Relaxed structures: amorphous Al82Y13Hf5 oxide

A learned potential made each cell by melting and quenching, and DFT then relaxed it at 0 K.

A cell of the glass, with its volume free (Al33Hf2O61Y5), relaxed in r2SCAN+rVV10:
101
Lattice="10.485 0 0 0 10.485 0 0 0 10.485" pbc="T T T"
Al 3.447 8.276 0.129
O 0.388 1.224 0.296
O 4.695 6.877 0.375
O 5.722 9.668 0.506
O 1.286 3.77 0.669
Al 7.909 3.953 0.726
Al 0.425 8.264 0.718
Y 2.707 5.417 0.847
O 8.23 10.406 0.866
Al 6.76 0.961 1.009
O 3.023 9.768 1.033
Al 6.235 8.041 1.093
O 7.696 2.433 1.545
O 6.965 5.389 1.665
O 10.246 6.955 1.731
O 9.246 4.591 1.808
O 0.038 9.526 1.927
Al 4.506 9.984 2.002
Al 0.334 3.88 2.136
Al 8.565 6.283 2.101
O 5.463 0.985 2.229
O 2.433 7.276 2.214
O 7.696 8.069 2.267
Y 1.564 0.696 2.428
Al 8.796 9.565 2.426
O 5.049 8.357 2.469
O 4.031 5.246 2.554
O 10.448 2.315 2.816
Al 5.744 4.907 2.921
Al 8.698 2.267 3.025
O 1.338 5.01 2.983
O 2.941 2.371 3.143
Al 0.977 6.726 3.105
Al 4.061 7.02 3.116
O 8.234 0.588 3.31
O 3.617 10.434 3.511
Al 4.561 1.733 3.603
O 5.563 3.367 3.687
O 8.447 6.194 3.821
O 5.656 6.383 3.892
O 8.966 9.008 4.323
O 8.286 3.247 4.399
Hf 7.147 7.518 4.523
Y 2.704 3.975 4.621
O 3.297 7.644 4.61
O 1.28 9.744 4.64
O 0.393 7.031 4.708
Al 2.983 9.422 4.759
Al 7.97 10.404 4.894
O 6.531 9.429 5.051
Al 0.008 8.653 5.202
O 5.114 1.548 5.268
Y 9.269 5.067 5.412
Hf 6.596 2.823 5.528
O 0.737 4.187 5.486
O 6.73 4.778 5.933
O 7.815 1.147 6.041
O 2.504 2.491 6.304
O 3.503 5.348 6.314
Al 3.659 7.107 6.256
O 7.97 7.072 6.327
O 3.903 9.475 6.279
O 5.458 7.421 6.396
O 10.28 1.49 6.456
Al 5.652 9.234 6.553
Al 0.776 2.936 6.724
O 9.979 9.069 6.855
Al 6.533 6.042 7.074
O 9.475 3.681 7.3
Al 8.671 1.971 7.376
O 2.395 7.758 7.409
Al 0.089 0.113 7.469
O 7.025 2.728 7.669
Al 2.942 1.867 7.905
Al 3.085 9.549 7.882
O 1.734 0.141 7.966
Al 3.791 4.815 7.971
O 6.543 9.481 8.042
O 4.136 0.611 8.286
O 5.25 5.736 8.332
O 4.214 3.177 8.45
Y 8.507 8.022 8.399
O 1.346 2.755 8.484
O 7.725 5.774 8.466
O 10.319 6.265 8.459
O 9.262 0.748 8.621
Al 9.224 4.86 8.589
Al 1.523 6.757 8.598
Al 5.899 2.833 8.984
O 2.553 5.406 9.039
O 4.11 8.832 9.111
Al 5.399 10.234 9.254
Al 6.165 5.924 9.848
O 6.123 1.346 9.886
O 9.28 3.681 9.908
O 9.983 8.931 9.854
Al 0.445 2.783 9.981
O 6.43 4.119 10.124
O 1.795 7.569 10.227
Al 9.601 0.143 10.273
O 7.19 7.346 10.254

A cell of the glass, with its volume free (Al33Hf2O61Y5), relaxed in r2SCAN+rVV10:
101
Lattice="10.2881 0 0 0 10.2881 0 0 0 10.2881" pbc="T T T"
O 2.386 2.499 0.109
O 5.766 9.023 0.367
Al 2.223 9.269 0.44
O 4.962 1.47 0.543
O 9.839 5.326 0.47
O 1.169 7.821 0.714
O 8.258 7.946 0.832
O 7.64 0.399 0.858
O 1.092 0.219 1
Al 3.83 2.723 1.139
O 4.792 4.211 1.085
Y 8.341 2.551 1.201
Al 5.941 0.239 1.332
Al 4.638 7.9 1.265
Al 2.116 6.428 1.368
O 0.474 3.345 1.543
O 7.252 4.709 1.509
Al 7.377 6.556 1.525
O 3.433 9.198 1.743
Y 9.556 9.545 1.794
Al 0.941 1.65 2.042
Al 9.935 4.934 2.246
O 3.683 6.61 2.186
O 5.986 7.387 2.491
O 9.583 1.262 2.55
Al 5.702 3.88 2.56
O 6.733 2.505 2.773
O 1.187 5.703 2.814
O 3.99 3.051 2.904
O 8.735 6.368 2.922
O 6.042 10.286 3.04
O 2.256 1.151 3.143
Al 2.57 9.63 3.243
O 0.993 8.703 3.312
O 9.124 3.947 3.538
Al 4.821 6.37 3.62
O 6.083 5.081 3.745
Al 6.296 1.427 4.027
Al 7.885 5.198 4.175
Al 3.191 2.256 4.289
Al 1.933 5.226 4.386
O 8.614 9.065 4.353
O 3.833 9.351 4.386
Hf 10.07 7.621 4.516
Y 6.347 8.75 4.502
O 3.493 5.849 4.696
O 1.972 3.545 4.832
O 4.815 1.644 4.909
Al 8.995 2.742 4.939
O 7.708 1.23 5.123
O 0 1.495 5.159
O 5.509 6.997 5.228
Al 9.337 0.062 5.491
O 7.626 3.892 5.461
O 8.72 6.213 5.482
O 1.043 6.304 5.517
Al 3.994 0.171 5.756
O 2.612 1.386 5.84
O 0.295 9.069 5.914
Al 1.191 2.496 6.166
O 9.94 3.555 6.321
Al 4.38 6.073 6.267
O 5.746 9.924 6.334
O 4.809 4.296 6.435
Al 6.471 3.874 6.755
Al 9.009 4.985 6.788
O 3.218 9.321 6.922
Al 7.028 0.713 6.986
O 8.756 0.375 7.199
Al 1.506 9.353 7.198
Al 1.296 6.323 7.255
O 6.532 2.316 7.442
O 2.914 5.699 7.473
Al 3.739 3.63 7.735
O 7.404 5.132 7.682
O 5.053 6.878 7.81
O 1.963 3.133 7.893
O 1.078 0.646 7.973
O 10.233 5.491 8.067
O 1.158 7.856 8.077
O 4.169 1.953 8.293
Al 6.691 6.587 8.419
O 7.672 7.991 8.511
Y 4.718 9.062 8.478
O 6.536 0.21 8.744
Al 9.729 0.752 8.661
Al 2.53 1.432 8.872
O 4.678 4.528 8.983
Al 5.803 1.84 9.114
Al 3.683 6.01 9.131
O 3.011 10.097 9.429
O 9.769 2.338 9.474
Y 9.789 7.313 9.53
O 9.384 9.628 9.641
Hf 0.783 3.893 9.811
O 6.864 3.014 9.868
Al 7.548 9.274 9.864
O 3.748 7.532 10.003
O 6.417 6.26 10.132
O 2.256 5.375 10.175
Al 6.094 4.52 10.265

A cell of the glass, with its volume free (Al33Hf2O61Y5), relaxed in r2SCAN+rVV10:
101
Lattice="10.3498 0 0 0 10.3498 0 0 0 10.3498" pbc="T T T"
O 1.338 9.966 0.106
O 9.911 4.032 0.317
Al 6.496 5.761 0.251
O 1.276 2.213 0.621
O 6.684 8.937 0.601
Hf 5.803 2.738 0.709
Al 1.333 3.985 0.659
O 5.056 6.729 0.726
Al 9.424 6.67 0.674
O 9.506 8.473 0.714
O 3.925 1.685 0.825
Al 9.596 2.219 0.873
O 7.906 6.07 1.315
O 7.763 2.693 1.355
Y 1.622 8.351 1.639
O 0.374 6.316 1.732
O 5.747 4.46 1.819
Al 8.114 9.062 1.791
O 8.626 0.421 1.852
Al 5.46 8.114 1.852
O 3.981 9.166 1.968
Al 4.304 0.527 2.112
O 5.9 1.194 2.346
O 1.833 4.167 2.283
O 9.844 2.436 2.719
O 2.708 6.649 2.677
Y 8.38 4.392 2.794
Al 7.55 1.576 2.891
O 6.836 8.652 2.912
Al 1.342 5.645 3.097
O 1.114 0.311 3.231
Al 9.726 0.307 3.264
O 9.454 8.845 3.271
Al 5.383 5.19 3.403
O 5.089 6.963 3.404
Y 1.63 2.46 3.518
O 3.482 1.028 3.616
O 6.901 2.918 3.957
O 1.755 8.403 4.046
Al 3.462 7.487 4.067
O 8.416 0.816 4.346
O 6.944 5.402 4.297
O 10.264 6.312 4.259
O 4.393 4.111 4.392
Al 0.085 8.037 4.443
Al 2.493 10.002 4.384
O 1.398 4.444 4.69
Y 6.799 7.75 4.828
O 3.993 9.053 4.889
Y 4.989 1.97 4.981
O 9.013 3.981 5.094
O 3.154 6.335 5.338
Al 7.299 3.941 5.472
Al 3.013 4.507 5.494
Al 10.283 5.04 5.509
O 1.736 0.28 5.836
O 2.915 2.675 5.792
O 6.497 9.865 5.781
Al 7.781 0.738 6
O 10.039 8.628 6.029
O 6.881 2.268 6.458
O 5.296 7.347 6.452
Al 4.81 9.186 6.582
O 7.78 7.003 6.688
O 4.282 0.657 6.837
O 9.301 0.827 6.948
Al 0.414 10.078 6.902
Al 2.619 1.416 7.02
O 6.513 4.615 7.003
Al 3.619 6.691 7.039
O 10.186 5.611 7.13
O 2.857 4.972 7.202
O 3.158 8.368 7.448
Al 6.255 6.299 7.602
Hf 9.389 7.468 7.676
O 1.171 1.01 8.055
Al 9.949 1.982 8.249
Al 6.862 3.232 8.174
O 8.651 3.313 8.291
O 0.604 8.899 8.34
O 5.703 9.431 8.264
O 0.775 3.476 8.396
Al 2.494 3.895 8.476
O 4.567 6.179 8.51
Al 4.88 0.637 8.559
O 3.222 2.313 8.592
Al 9.807 4.616 8.75
O 8.531 9.034 8.751
Al 2.364 8.906 8.971
O 6.024 1.861 9.131
O 6.971 6.843 9.159
Al 6.89 8.642 9.259
O 3.461 10.274 9.313
O 9.675 6.281 9.362
O 6.382 4.22 9.703
O 9.479 1.133 9.775
Al 9.965 9.723 9.761
Al 2.4 1.183 10.046
O 2.632 4.766 10.031
Al 3.681 6.287 10.035
O 2.494 7.553 10.094

A cell of the glass, with its volume free (Al32Hf2O61Y6), relaxed in r2SCAN+rVV10:
101
Lattice="10.3846 0 0 0 10.3846 0 0 0 10.3846" pbc="T T T"
O 3.519 3.006 0.298
O 9.965 6.02 0.266
O 1.123 1.219 0.783
O 6.271 3.105 0.842
O 6.845 6.16 0.842
O 4.278 7.453 0.949
Y 5.084 9.494 0.877
Y 9.596 10.138 0.923
O 2.147 6.349 1.02
O 4.629 5.027 1.172
Al 6.99 1.606 1.338
O 3.134 10.253 1.345
Al 9.388 3.264 1.48
Al 0.657 5.656 1.568
O 8.719 1.65 1.665
Al 3.874 3.558 1.976
O 0.602 3.912 2.024
Al 3.537 6.343 2.222
O 8.356 4.248 2.431
Hf 6.556 4.924 2.413
Al 1.956 0.728 2.47
O 6.055 0.872 2.586
O 0.729 9.723 2.584
O 3.028 2.201 2.747
O 0.151 6.822 2.763
O 8.429 9.62 2.9
O 2.838 4.77 3.027
O 5.285 8.964 2.96
O 5.173 3.603 3.347
O 2.748 7.621 3.317
Al 1.116 8.186 3.296
O 4.867 6.217 3.513
Al 6.75 9.835 3.526
O 0.846 1.698 3.592
Al 1.575 3.33 3.561
Y 8.837 7.222 4.012
Al 3.95 8.674 4.021
O 7.205 5.866 4.126
O 2.948 10.148 4.272
Y 9.729 0.492 4.441
Al 4.203 4.753 4.413
Y 4.555 1.635 4.487
O 7.099 8.409 4.624
O 0.324 8.321 4.895
O 3.124 3.413 5.019
Al 5.933 6.855 5.003
O 6.508 0.42 5.112
O 0.598 3.912 5.107
O 8.686 2.396 5.342
O 4.724 8.147 5.493
O 5.043 5.392 5.895
Al 9.331 3.975 5.962
O 9.521 6.09 5.988
Al 2.314 10.173 5.986
Al 7.244 1.77 6.116
O 5.722 2.706 6.174
Al 1.995 3.975 6.194
Al 6.986 9.23 6.226
O 0.698 0.366 6.307
O 8.538 10.087 6.4
O 3.553 0.91 6.474
Hf 0.892 7.284 6.61
O 7.609 4.546 6.67
O 2.147 5.66 6.651
O 6.856 7.35 6.718
O 2.424 8.582 6.77
Al 5.885 4.27 7.001
Al 8.092 6.177 7.065
Al 9.915 10.126 7.493
O 6.05 9.815 7.646
O 2.884 3.521 7.693
O 9.907 3.685 7.673
Y 4.564 8.082 7.701
Al 3.518 1.858 7.896
O 7.58 1.86 7.915
O 10.155 8.424 7.887
Al 2.317 5.169 8.502
Al 9.134 2.36 8.648
O 0.825 6.304 8.551
Al 6.421 0.765 8.699
O 8.569 6.129 8.73
O 5.02 1.848 8.847
O 5.518 4.604 8.795
O 9.766 0.738 8.939
O 2.321 1.219 9.013
O 3.521 6.378 9.098
Al 10.009 4.86 9.239
O 6.035 7.524 9.357
Al 10.253 7.557 9.537
O 3.552 9.112 9.464
O 1.317 4.109 9.623
Al 5.124 3.29 9.915
Al 7.652 7.065 9.965
O 9.2 3.41 10.08
Al 1.878 2.531 10.189
Al 5.163 6.185 10.223
O 1.197 8.67 10.231
Al 2.252 10.222 10.161
Al 2.771 7.602 10.286
O 8.795 8.356 10.275
O 6.814 0.413 10.377

A cell of the glass, with its volume free (Al33Hf2O61Y5), relaxed in r2SCAN+rVV10:
101
Lattice="10.4842 0 0 0 10.4842 0 0 0 10.4842" pbc="T T T"
Al 9.149 8.712 0.095
O 1.067 9.09 0.291
O 2.641 3.769 0.464
O 10 2.211 0.57
O 6.934 0.99 0.692
O 9.9 4.796 0.651
O 5.636 7.774 0.866
Al 6.143 9.571 0.851
O 9.295 10.328 0.9
Al 8.425 5.841 0.976
Hf 1.643 5.468 1.151
O 8.967 7.485 1.386
O 6.81 5.303 1.48
Al 5.174 6.128 1.513
O 2.335 1.249 1.778
O 4.946 0.05 1.878
O 3.456 5.888 1.993
Al 1.18 8.598 1.978
O 4.582 2.992 2.097
Al 2.806 2.954 2.23
O 0.879 6.879 2.333
Hf 6.01 1.822 2.475
Y 9.619 3.301 2.478
Al 3.334 10.468 2.537
O 1.274 3.99 2.577
O 2.777 8.834 2.551
O 7.225 9.428 2.623
Al 8.936 10.116 2.629
O 7.448 3.186 2.757
O 8.808 5.578 2.997
O 10.232 9.001 2.99
Al 9.756 7.155 3.093
Al 7.098 4.94 3.219
O 5.737 6.516 3.265
Al 6.346 8.156 3.537
O 9.025 1.066 3.61
Y 3.523 6.788 3.994
O 2.793 2.994 4.117
O 3.226 0.376 4.256
O 5.512 1.605 4.506
Al 1.364 4.016 4.527
O 4.975 8.779 4.452
O 10.209 3.304 4.599
O 1.703 5.735 4.664
O 6.633 4.566 4.852
O 10.041 7.297 4.911
O 7.361 7.971 4.932
Al 3.625 1.849 5.189
Al 9.243 1.942 5.161
Al 3.543 9.451 5.201
O 2.333 8.252 5.281
Al 1.133 7.056 5.661
Y 6.695 10.365 5.66
Al 6.268 3.113 5.784
O 7.639 1.947 5.865
O 4.193 5.797 5.892
Al 8.789 7.98 5.911
O 4.491 3.005 6.279
O 8.948 9.664 6.319
O 1.719 3.916 6.404
Y 6.318 6.143 6.46
O 2.418 1.309 6.578
O 10.222 1.518 6.56
Al 3.479 4.403 6.647
O 4.138 9.941 6.785
O 8.396 6.765 7.08
Al 1.153 2.406 7.152
O 6.565 4.109 7.371
O 1.126 6.937 7.401
O 6.478 9.25 7.417
Al 9.827 0.091 7.516
Al 2.63 10.421 7.775
O 6.297 1.291 8.246
Al 4.74 8.813 8.163
O 0.885 10.065 8.223
O 5.42 7.19 8.281
O 3.068 4.673 8.364
Al 1.453 5.497 8.358
O 10.217 4.979 8.568
Al 9.161 6.431 8.579
O 2.971 8.763 8.583
Al 6.693 3.002 8.69
O 0.694 2.57 8.844
Al 7.04 10.15 8.791
O 8.732 0.364 8.88
Al 1.32 8.198 9.116
O 3.117 0.997 9.151
O 9.927 7.918 9.188
Al 4.827 1.203 9.324
O 5.129 2.93 9.63
O 8.21 2.945 9.554
O 5.281 9.959 9.618
Al 9.906 3.568 9.7
O 7.829 6.173 9.743
Al 6.155 6.86 9.817
Al 3.967 4.228 9.85
O 1.676 6.46 9.874
O 7.444 8.953 10.092
O 4.962 5.573 10.295
Y 1.244 0.908 10.37
Al 8.549 1.301 10.46

A cell of the glass, with its volume free (Al33Hf2O61Y5), relaxed in r2SCAN+rVV10:
101
Lattice="10.5151 0 0 0 10.5151 0 0 0 10.5151" pbc="T T T"
O 9.11 3.426 0.116
O 10.3 5.701 0.055
O 2.661 6.121 0.069
O 5.26 7.229 0.148
Al 9.453 7.312 0.239
O 3.781 3.326 0.325
Al 2.058 7.729 0.472
Al 6.075 0.404 0.794
O 0.441 8.252 0.763
Al 0.209 4.211 0.921
Al 3.138 4.763 1.028
Al 4.737 8.586 1.059
O 4.44 10.374 1.097
O 10.256 1.565 1.172
O 2.446 1.445 1.708
O 3.064 8.421 1.811
O 8.91 7.876 1.925
Hf 8.613 2.573 2.001
O 1.715 4.352 1.999
O 6.782 1.353 2.082
O 5.946 8.669 2.343
Al 3.009 10.337 2.252
O 4.16 4.702 2.419
O 9.77 4.127 2.487
Al 0.762 1.268 2.612
Al 7.336 7.55 2.6
Al 0.013 8.616 2.595
O 6.767 5.913 2.84
O 1.212 10.035 2.773
Al 3.043 3.362 3.289
O 1.13 7.329 3.275
O 9.535 1.352 3.392
Al 5.093 5.708 3.429
Al 6.13 2.005 3.628
O 7.37 3.3 3.566
Al 2.707 8.049 3.722
Y 0.654 5.25 3.806
O 4.28 7.201 3.815
O 1.515 2.39 3.861
O 4.485 2.484 3.894
O 3.755 9.736 3.881
Al 5.419 8.608 4.093
O 9.589 9.1 4.177
O 7.176 8.124 4.301
Al 7.429 4.922 4.35
O 8.947 6.02 4.493
O 2.667 4.581 4.575
O 6.797 0.762 4.797
Hf 8.911 0.356 4.969
O 5.707 5.087 4.951
Al 8.781 7.728 5.056
Al 1.029 2.702 5.545
O 2.354 8.385 5.484
O 10.438 1.397 5.844
Al 3.56 9.733 5.816
O 0.286 4.307 5.856
O 5.11 8.771 5.864
O 7.989 4.482 6.043
Y 4.16 4.129 6.1
O 4.428 0.764 6.236
O 10.248 7.158 6.208
Al 9.463 5.413 6.347
Al 6.196 1.05 6.504
O 2.366 2.712 6.736
Al 1.361 7.622 6.733
O 8.005 7.853 6.665
O 8.024 1.751 6.81
O 9.326 10.005 6.825
O 5.772 2.743 7.031
Al 6.429 8.542 6.996
Al 7.444 3.379 7.223
O 2.527 10.225 7.298
Al 3.226 1.32 7.416
O 2.198 6.285 7.434
Al 9.602 1.181 7.481
O 6.639 10.202 7.638
Al 9.427 8.438 7.68
O 9.646 5.296 8.109
O 0.662 8.566 8.103
O 10.43 2.54 8.212
Y 1.185 4.387 8.23
O 4.143 4.67 8.229
O 5.953 7.528 8.288
O 7.309 4.089 8.796
Y 3.967 6.735 8.797
Al 1.773 9.736 8.841
O 3.692 1.655 9.025
Al 7.479 0.058 9.193
O 9.117 0.672 9.187
Y 5.325 3.179 9.341
O 8.696 8.27 9.293
Al 8.675 4.919 9.612
O 1.37 0.683 9.73
O 2.851 8.616 9.674
Al 6.858 7.651 9.818
O 6.522 1.381 9.923
Al 10.384 1.829 9.898
O 1.223 3.232 10.236
O 7.86 6.308 10.449
O 6.75 9.451 10.44
Al 2.599 1.971 10.45
